Relaxed crystal structures

Tl2BeSiTe4 (I-42m), relaxed in r2SCAN:
{"group": "I-42m", "cell": {"a": 8.562, "c": 6.602}, "sites": [["Tl", "4c", 0, 0.5, 0], ["Be", "2a", 0, 0, 0], ["Si", "2b", 0, 0, 0.5], ["Te", "8i", 0.1573, 0.1573, 0.247]]}

Tl2BeGeTe4 (I-42m), relaxed in r2SCAN:
{"group": "I-42m", "cell": {"a": 8.557, "c": 6.674}, "sites": [["Tl", "4c", 0, 0.5, 0], ["Be", "2a", 0, 0, 0], ["Ge", "2b", 0, 0, 0.5], ["Te", "8i", 0.1603, 0.1603, 0.2388]]}
